Relaxed structures: I4/mcm Ni2B(110) on R-3c Al2O3(0001)

4 cells of Ni2B(110) on 3 of Al2O3(0001), with [1-11] along [10-10]; the film is strained by +2.3% and −2.0% in the plane and +0.2% along its normal. The learned potential PET-MAD placed the film on the substrate, for up to three pairs of terminations. DFT then relaxed up to 6 Å on each side of the interface, with the rest of the substrate held and the rest of the film rigid, and the same atoms of each slab alone.

The interface (48 Al, 32 B, 64 Ni and 72 O atoms), relaxed in r2SCAN+rVV10:
216
Lattice="0 8.2256 0 -7.1236 -4.1128 0 0 0 43.2" pbc="T T F"
Al -2.374 -1.37 6.539
Al -4.748 2.742 6.539
Al 0.001 2.742 6.539
O -6.32 -2.845 6.732
O -4.053 -1.332 6.731
O -6.249 0.062 6.732
O -1.5 0.062 6.732
O -3.945 1.268 6.732
O -6.427 2.781 6.731
O -1.678 2.781 6.731
O -3.874 4.175 6.732
O -1.571 5.381 6.732
Al -2.374 1.37 7.615
Al -4.749 5.483 7.615
Al 0 5.483 7.615
Al -4.749 0 7.878
Al 0 0 7.878
Al -2.374 4.112 7.878
O -5.489 -1.463 8.878
O -3.112 0.089 8.879
O -5.646 1.371 8.88
O -0.896 1.371 8.88
O -3.115 2.649 8.878
O -5.486 4.202 8.879
O -0.737 4.202 8.879
O -3.271 5.484 8.88
O -0.74 6.762 8.878
Al -4.749 2.741 9.753
Al 0 2.741 9.753
Al -2.374 6.854 9.753
Al -4.749 -2.742 10.21
Al -2.375 1.371 10.21
Al 0 5.484 10.21
O -6.396 -2.631 11.056
O -3.829 -1.371 11.056
O -6.396 -0.111 11.056
O -1.647 -0.111 11.056
O -4.022 1.482 11.056
O -6.203 2.742 11.056
O -1.454 2.742 11.056
O -4.022 4.001 11.056
O -1.647 5.595 11.056
Al -4.749 0 11.894
Al 0 0 11.894
Al -2.374 4.113 11.894
Al -2.374 -1.371 12.377
Al -4.749 2.742 12.377
Al 0 2.742 12.377
O -5.476 -1.259 13.215
O -3.295 0 13.215
O -5.476 1.26 13.215
O -0.727 1.259 13.215
O -3.102 2.853 13.215
O -5.669 4.113 13.215
O -0.92 4.113 13.215
O -3.102 5.372 13.215
O -0.727 6.966 13.215
Al -4.749 -2.742 14.053
Al -2.374 1.371 14.053
Al 0 5.484 14.053
Al -4.749 0 14.535
Al 0 0 14.535
Al -2.374 4.113 14.535
O -6.203 -2.742 15.373
O -4.022 -1.482 15.373
O -6.396 0.111 15.373
O -1.647 0.111 15.373
O -3.829 1.371 15.373
O -6.396 2.63 15.373
O -1.647 2.631 15.373
O -4.022 4.224 15.373
O -1.454 5.484 15.373
Al -2.374 -1.371 16.211
Al -4.749 2.742 16.211
Al 0 2.742 16.211
Al -4.749 -2.742 16.694
Al -2.374 1.371 16.694
Al 0 5.484 16.694
O -5.669 -1.371 17.532
O -3.102 -0.111 17.532
O -5.476 1.482 17.532
O -0.727 1.482 17.532
O -3.295 2.742 17.532
O -5.476 4.001 17.532
O -0.727 4.001 17.532
O -3.102 5.595 17.532
O -0.92 6.855 17.532
Al -4.748 0.002 18.361
Al -7.122 4.113 18.36
Al -2.377 4.112 18.364
Al -0.001 2.743 18.844
Al -4.75 2.742 18.851
Al -2.374 6.854 18.863
O -6.397 -2.824 19.704
O -4.014 -1.283 19.727
O -6.231 -0.013 19.712
O -1.483 0.006 19.728
O -3.999 1.249 19.673
O -6.419 2.838 19.675
O -1.623 2.841 19.713
O -3.832 4.14 19.675
O -1.628 5.391 19.737
Al -7.114 1.377 20.681
Al -2.387 1.377 20.677
Al -4.749 5.476 20.673
Al -4.75 0.005 20.945
Al -0.002 -0.002 20.941
Al -2.377 4.112 20.954
O -5.539 4.212 21.748
O -5.62 1.34 21.751
O -3.102 2.69 21.752
O -5.42 -1.402 21.903
O -3.197 0.098 21.917
O -0.881 1.279 21.904
O -0.822 4.218 21.929
O -3.237 5.413 21.919
O -0.695 6.832 21.92
Al -4.759 2.757 22.244
Al -7.115 -1.39 22.323
Al -2.375 -1.371 22.499
Ni -4.85 -1.349 23.99
Ni -3.545 0.664 23.971
Ni -1.166 0.785 23.994
Ni -7.12 2.704 23.974
Ni -1.122 4.693 23.983
Ni -3.544 4.786 23.983
Ni -4.73 2.704 24.493
Ni -7.117 -1.38 24.578
Ni -2.365 6.838 24.922
Ni -5.931 0.68 25.099
Ni -2.374 2.739 25.098
Ni -5.92 4.768 25.122
B -4.095 -0.352 25.659
B -2.401 0.627 25.664
B -2.325 4.829 25.657
B -0.645 5.798 25.66
B -5.674 -1.339 25.817
B -0.755 1.504 25.815
B -6.178 2.695 25.755
B -3.994 3.953 25.756
Ni -4.07 5.858 26.334
Ni -0.667 7.824 26.333
Ni -4.086 1.589 26.372
Ni -0.653 3.878 26.404
Ni -6.534 -2.397 27.424
Ni -5.33 3.746 27.419
Ni -2.957 -0.373 27.483
Ni -5.332 -0.331 27.511
Ni -6.533 1.699 27.495
Ni -1.798 1.708 27.509
Ni -2.958 3.767 27.496
Ni -1.786 5.839 27.487
Ni -4.162 5.812 28.646
Ni -0.584 7.881 28.645
Ni -4.162 1.722 28.663
Ni -0.587 3.753 28.679
B -5.935 -1.377 29.218
B -4.153 -0.349 29.217
B -2.373 0.679 29.218
B -0.592 1.708 29.217
B -5.935 2.736 29.218
B -4.153 3.764 29.217
B -2.373 4.792 29.218
B -0.592 5.821 29.217
Ni -5.936 0.679 29.795
Ni -2.374 2.736 29.795
Ni -5.936 4.792 29.795
Ni -2.374 6.848 29.795
Ni -4.744 -1.379 30.962
Ni -3.562 0.682 30.962
Ni -1.183 0.677 30.962
Ni -4.744 2.734 30.962
Ni -0.001 2.738 30.962
Ni -3.562 4.795 30.962
Ni -1.183 4.79 30.962
Ni -0.001 6.851 30.962
Ni -5.936 0.68 32.128
Ni -2.374 2.736 32.128
Ni -5.936 4.793 32.128
Ni -2.374 6.849 32.128
B -5.937 -1.377 32.698
B -4.155 -0.349 32.698
B -2.375 0.679 32.698
B -0.593 1.708 32.698
B -5.937 2.735 32.698
B -4.155 3.764 32.698
B -2.375 4.792 32.698
B -0.593 5.82 32.698
Ni -4.155 1.708 33.287
Ni -0.594 3.765 33.287
Ni -4.155 5.821 33.287
Ni -0.594 7.878 33.287
Ni -6.53 -2.408 34.424
Ni -2.968 -0.351 34.424
Ni -5.345 -0.347 34.42
Ni -6.53 1.705 34.424
Ni -1.783 1.709 34.42
Ni -5.345 3.766 34.42
Ni -2.968 3.762 34.424
Ni -1.783 5.822 34.42
Ni -4.157 1.706 35.654
Ni -0.596 3.762 35.654
Ni -4.157 5.818 35.654
Ni -0.596 7.875 35.654
B -5.935 -1.375 36.164
B -4.157 -0.352 36.165
B -2.373 0.681 36.164
B -0.595 1.704 36.165
B -5.935 2.737 36.164
B -4.157 3.761 36.165
B -2.373 4.794 36.164
B -0.595 5.817 36.165
Ni -5.937 0.674 36.669
Ni -2.375 2.73 36.669
Ni -5.937 4.786 36.669
Ni -2.375 6.843 36.669

The strained slab of I4/mcm Ni2B(110) alone (32 B and 64 Ni atoms), relaxed in r2SCAN+rVV10:
96
Lattice="0 8.2256 0 -7.1236 -4.1128 0 0 0 25.6" pbc="T T F"
Ni -7.12 -1.382 6.538
Ni -4.758 -1.365 6.538
Ni -3.558 0.674 6.538
Ni -1.197 0.691 6.538
Ni -7.12 2.731 6.538
Ni -4.758 2.747 6.538
Ni -3.558 4.787 6.538
Ni -1.197 4.804 6.538
Ni -5.939 0.682 7.433
Ni -2.377 2.739 7.434
Ni -5.939 4.795 7.433
Ni -2.377 6.852 7.434
B -4.158 -0.345 8.146
B -0.596 1.711 8.146
B -4.158 3.767 8.145
B -0.596 5.824 8.146
B -5.939 -1.373 8.15
B -2.377 0.683 8.15
B -5.939 2.739 8.15
B -2.377 4.796 8.15
Ni -4.159 -2.401 8.738
Ni -0.597 -0.345 8.738
Ni -4.158 1.711 8.738
Ni -0.597 3.768 8.738
Ni -6.529 -2.409 9.866
Ni -2.968 -0.352 9.866
Ni -5.349 -0.338 9.867
Ni -6.529 1.704 9.866
Ni -1.787 1.718 9.867
Ni -5.349 3.775 9.866
Ni -2.968 3.76 9.866
Ni -1.787 5.831 9.867
Ni -4.159 1.711 11.054
Ni -0.597 3.767 11.054
Ni -4.159 5.824 11.054
Ni -0.597 7.88 11.054
B -5.939 -1.373 11.608
B -4.158 -0.345 11.608
B -2.377 0.683 11.608
B -0.596 1.712 11.608
B -5.939 2.739 11.608
B -4.158 3.768 11.608
B -2.377 4.796 11.608
B -0.596 5.824 11.608
Ni -5.94 -3.43 12.185
Ni -2.378 -1.374 12.185
Ni -5.94 0.683 12.185
Ni -2.378 2.739 12.185
Ni -4.748 -1.375 13.352
Ni -3.567 0.686 13.352
Ni -1.187 0.681 13.352
Ni -4.748 2.737 13.352
Ni -0.005 2.742 13.352
Ni -3.567 4.798 13.352
Ni -1.187 4.794 13.352
Ni -0.005 6.855 13.352
Ni -5.94 -3.429 14.519
Ni -2.378 -1.373 14.519
Ni -5.94 0.684 14.519
Ni -2.378 2.74 14.519
B -5.941 -1.374 15.088
B -4.159 -0.345 15.088
B -2.379 0.683 15.088
B -0.597 1.711 15.088
B -5.941 2.739 15.088
B -4.159 3.768 15.088
B -2.379 4.795 15.088
B -0.597 5.824 15.088
Ni -4.16 -2.401 15.678
Ni -0.598 -0.344 15.678
Ni -4.16 1.712 15.678
Ni -0.598 3.768 15.678
Ni -6.534 -2.404 16.815
Ni -5.349 -0.343 16.81
Ni -2.972 -0.348 16.815
Ni -6.534 1.709 16.815
Ni -1.787 1.713 16.81
Ni -5.349 3.769 16.81
Ni -2.972 3.765 16.815
Ni -1.787 5.826 16.81
Ni -4.162 1.709 18.045
Ni -0.6 3.766 18.045
Ni -4.162 5.822 18.045
Ni -0.6 7.878 18.045
B -5.939 -1.372 18.554
B -4.161 -0.348 18.555
B -2.378 0.685 18.554
B -0.599 1.708 18.555
B -5.939 2.741 18.554
B -4.161 3.764 18.555
B -2.378 4.797 18.554
B -0.599 5.821 18.555
Ni -5.941 0.677 19.06
Ni -2.379 2.734 19.06
Ni -5.941 4.79 19.06
Ni -2.379 6.846 19.06

The interface (48 Al, 32 B, 64 Ni and 72 O atoms), relaxed in r2SCAN+rVV10:
216
Lattice="0 8.2256 0 -7.1236 -4.1128 0 0 0 43.2" pbc="T T F"
Al -2.374 -1.37 6.572
Al -4.748 2.742 6.572
Al 0.001 2.742 6.572
O -6.32 -2.845 6.765
O -4.053 -1.332 6.764
O -6.249 0.062 6.764
O -1.5 0.062 6.764
O -3.945 1.268 6.765
O -6.427 2.781 6.764
O -1.678 2.781 6.764
O -3.874 4.175 6.764
O -1.571 5.381 6.765
Al -2.374 1.37 7.647
Al -4.749 5.483 7.647
Al 0 5.483 7.647
Al -4.749 0 7.91
Al 0 0 7.91
Al -2.374 4.112 7.91
O -5.489 -1.463 8.911
O -3.112 0.089 8.911
O -5.646 1.371 8.912
O -0.896 1.371 8.912
O -3.115 2.649 8.911
O -5.486 4.202 8.911
O -0.737 4.202 8.911
O -3.271 5.484 8.912
O -0.74 6.762 8.911
Al -4.749 2.741 9.786
Al 0 2.741 9.786
Al -2.374 6.854 9.786
Al -4.749 -2.742 10.243
Al -2.375 1.371 10.243
Al 0 5.484 10.243
O -6.396 -2.631 11.088
O -3.829 -1.371 11.088
O -6.396 -0.111 11.088
O -1.647 -0.111 11.088
O -4.022 1.482 11.088
O -6.203 2.742 11.088
O -1.454 2.742 11.088
O -4.022 4.001 11.088
O -1.647 5.595 11.088
Al -4.749 0 11.926
Al 0 0 11.926
Al -2.374 4.113 11.926
Al -2.374 -1.371 12.409
Al -4.749 2.742 12.409
Al 0 2.742 12.409
O -5.476 -1.259 13.247
O -3.295 0 13.247
O -5.476 1.26 13.247
O -0.727 1.259 13.247
O -3.102 2.853 13.247
O -5.669 4.113 13.247
O -0.92 4.113 13.247
O -3.102 5.372 13.247
O -0.727 6.966 13.247
Al -4.749 -2.742 14.085
Al -2.374 1.371 14.085
Al 0 5.484 14.085
Al -4.749 0 14.568
Al 0 0 14.568
Al -2.374 4.113 14.568
O -6.203 -2.742 15.406
O -4.022 -1.482 15.406
O -6.396 0.111 15.406
O -1.647 0.111 15.406
O -3.829 1.371 15.406
O -6.396 2.63 15.406
O -1.647 2.631 15.406
O -4.022 4.224 15.406
O -1.454 5.484 15.406
Al -2.374 -1.371 16.244
Al -4.749 2.742 16.244
Al 0 2.742 16.244
Al -4.749 -2.742 16.727
Al -2.374 1.371 16.727
Al 0 5.484 16.727
O -5.669 -1.371 17.564
O -3.102 -0.111 17.564
O -5.476 1.482 17.564
O -0.727 1.482 17.564
O -3.295 2.742 17.564
O -5.476 4.001 17.564
O -0.727 4.001 17.564
O -3.102 5.595 17.564
O -0.92 6.855 17.564
Al -4.752 0.003 18.377
Al -0.005 -0.004 18.417
Al -2.369 4.115 18.383
Al -7.12 -1.373 18.892
Al -2.382 -1.367 18.892
Al -4.753 2.75 18.876
O -4.044 -1.28 19.726
O -6.236 0.003 19.726
O -1.459 0.026 19.74
O -4.008 1.27 19.683
O -1.638 2.843 19.726
O -6.396 2.865 19.748
O -3.866 4.129 19.735
O -1.63 5.379 19.711
O -6.381 -2.826 19.825
Al -2.387 1.38 20.668
Al -4.73 5.487 20.748
Al -0.013 5.512 20.689
Al -4.753 0.016 20.927
Al -2.398 4.132 20.956
Al -0.013 -0.006 21.057
O -3.187 0.123 21.816
O -5.638 1.312 21.787
O -3.065 2.693 21.803
O -3.231 5.465 21.844
O -0.824 4.225 21.89
O -0.778 6.806 21.885
O -5.447 -1.354 21.962
O -0.876 1.359 21.968
O -5.541 4.154 22.009
Al -4.693 2.627 22.305
Al -2.442 -1.314 22.424
Al -7.122 -1.32 22.471
Ni -1.105 4.933 23.733
Ni -4.969 -0.832 23.897
Ni -1.697 1.523 23.905
Ni -5.413 3.936 24.118
B -6.506 0.694 24.594
B -3.172 -1.232 24.667
B -1.67 -0.318 24.737
B -0.052 0.642 24.745
B -5.192 1.882 24.674
B -3.633 2.781 24.667
B -2.019 3.529 24.654
B -5.538 -2.446 24.768
Ni -0.011 2.895 25.015
Ni -3.416 4.991 25.014
Ni -0.022 6.746 25.123
Ni -3.562 0.731 25.184
Ni -1.12 4.755 26.25
Ni -4.651 -1.386 26.294
Ni -5.831 0.667 26.437
Ni -1.144 0.707 26.43
Ni -2.333 2.684 26.405
Ni -4.704 2.784 26.434
Ni -5.895 4.771 26.428
Ni -2.254 6.826 26.412
Ni -7.048 -1.378 27.464
Ni -3.494 0.675 27.533
Ni -7.05 2.73 27.517
Ni -3.489 4.794 27.454
B -7.05 -3.422 28.134
B -5.261 -2.39 28.087
B -3.518 -1.396 28.102
B -1.705 -0.346 28.139
B -7.089 0.66 28.08
B -5.272 1.719 28.143
B -3.489 2.753 28.13
B -1.696 3.774 28.064
Ni -5.284 -0.359 28.674
Ni -1.704 1.723 28.685
Ni -5.257 3.77 28.688
Ni -1.718 5.805 28.66
Ni -6.462 -2.404 29.84
Ni -2.9 -0.347 29.84
Ni -6.462 1.709 29.84
Ni -4.082 1.705 29.84
Ni -2.9 3.766 29.84
Ni -0.52 3.761 29.84
Ni -4.082 5.818 29.84
Ni -0.52 7.874 29.84
Ni -5.274 -0.349 31.006
Ni -1.712 1.707 31.006
Ni -5.274 3.764 31.006
Ni -1.712 5.82 31.006
B -7.054 -3.434 31.585
B -5.272 -2.406 31.584
B -3.492 -1.378 31.585
B -1.71 -0.349 31.584
B -7.054 0.678 31.585
B -5.272 1.707 31.584
B -3.492 2.735 31.585
B -1.71 3.763 31.584
Ni -7.055 -1.378 32.162
Ni -3.493 0.678 32.162
Ni -7.055 2.735 32.162
Ni -3.493 4.791 32.162
Ni -4.68 -1.373 33.328
Ni -5.863 0.676 33.329
Ni -1.118 0.684 33.328
Ni -4.68 2.74 33.328
Ni -2.302 2.732 33.329
Ni -5.863 4.789 33.329
Ni -1.118 4.796 33.328
Ni -2.302 6.845 33.329
Ni -7.053 -1.376 34.459
Ni -3.492 0.68 34.459
Ni -7.053 2.737 34.459
Ni -3.492 4.793 34.459
B -7.053 -3.433 35.06
B -5.274 -2.406 35.06
B -3.492 -1.377 35.06
B -1.712 -0.35 35.06
B -7.053 0.68 35.06
B -5.274 1.707 35.06
B -3.492 2.736 35.06
B -1.712 3.763 35.06
Ni -5.272 -0.35 35.745
Ni -1.71 1.706 35.745
Ni -5.272 3.763 35.745
Ni -1.71 5.819 35.745
Ni -6.46 -2.406 36.66
Ni -2.898 -0.35 36.66
Ni -6.46 1.706 36.66
Ni -4.086 1.708 36.66
Ni -2.898 3.763 36.66
Ni -0.524 3.765 36.66
Ni -4.086 5.821 36.66
Ni -0.524 7.877 36.66

The strained slab of I4/mcm Ni2B(110) alone (32 B and 64 Ni atoms), relaxed in r2SCAN+rVV10:
96
Lattice="0 8.2256 0 -7.1236 -4.1128 0 0 0 25.6" pbc="T T F"
Ni -5.291 -0.317 6.533
Ni -1.729 1.74 6.533
Ni -5.291 3.796 6.533
Ni -1.729 5.852 6.533
B -5.293 -2.372 7.041
B -1.731 -0.316 7.041
B -5.293 1.741 7.041
B -1.731 3.797 7.041
B -7.071 -3.399 7.055
B -3.509 -1.343 7.055
B -7.071 0.714 7.055
B -3.509 2.77 7.055
Ni -7.073 -1.343 7.561
Ni -3.511 0.714 7.561
Ni -7.073 2.77 7.561
Ni -3.511 4.827 7.561
Ni -4.7 -1.34 8.773
Ni -5.882 0.709 8.773
Ni -1.138 0.717 8.773
Ni -4.7 2.773 8.773
Ni -2.32 2.765 8.773
Ni -5.882 4.822 8.773
Ni -1.138 4.829 8.773
Ni -2.32 6.878 8.773
Ni -7.072 -1.344 9.914
Ni -3.51 0.713 9.914
Ni -7.072 2.769 9.914
Ni -3.51 4.826 9.914
B -7.072 -3.4 10.503
B -5.291 -2.372 10.502
B -3.51 -1.343 10.503
B -1.729 -0.315 10.502
B -7.072 0.713 10.503
B -5.291 1.741 10.502
B -3.51 2.769 10.503
B -1.729 3.798 10.502
Ni -5.291 -0.315 11.083
Ni -1.729 1.741 11.083
Ni -5.291 3.797 11.083
Ni -1.729 5.854 11.083
Ni -6.48 -2.369 12.242
Ni -2.918 -0.313 12.242
Ni -6.48 1.743 12.242
Ni -4.1 1.739 12.242
Ni -2.918 3.8 12.242
Ni -0.539 3.795 12.242
Ni -4.1 5.852 12.242
Ni -0.539 7.908 12.242
Ni -5.292 -0.315 13.408
Ni -1.73 1.742 13.408
Ni -5.292 3.798 13.408
Ni -1.73 5.854 13.408
B -7.072 -3.4 13.987
B -5.29 -2.372 13.986
B -3.51 -1.344 13.987
B -1.729 -0.315 13.986
B -7.072 0.713 13.987
B -5.29 1.741 13.986
B -3.51 2.769 13.987
B -1.729 3.798 13.986
Ni -7.073 -1.344 14.564
Ni -3.511 0.713 14.564
Ni -7.073 2.769 14.564
Ni -3.511 4.825 14.564
Ni -4.698 -1.339 15.73
Ni -5.882 0.71 15.731
Ni -1.137 0.718 15.73
Ni -4.698 2.774 15.73
Ni -2.32 2.766 15.731
Ni -5.882 4.823 15.731
Ni -1.137 4.83 15.73
Ni -2.32 6.879 15.731
Ni -7.072 -1.342 16.862
Ni -3.51 0.715 16.862
Ni -7.072 2.771 16.862
Ni -3.51 4.827 16.862
B -7.072 -3.399 17.462
B -5.292 -2.372 17.462
B -3.51 -1.343 17.462
B -1.73 -0.315 17.462
B -7.072 0.714 17.462
B -5.292 1.741 17.462
B -3.51 2.77 17.462
B -1.73 3.797 17.462
Ni -5.29 -0.316 18.147
Ni -1.728 1.74 18.147
Ni -5.29 3.797 18.147
Ni -1.728 5.853 18.147
Ni -6.478 -2.372 19.062
Ni -2.916 -0.316 19.062
Ni -6.478 1.741 19.062
Ni -4.104 1.742 19.062
Ni -2.916 3.797 19.062
Ni -0.542 3.799 19.062
Ni -4.104 5.855 19.062
Ni -0.542 7.911 19.062
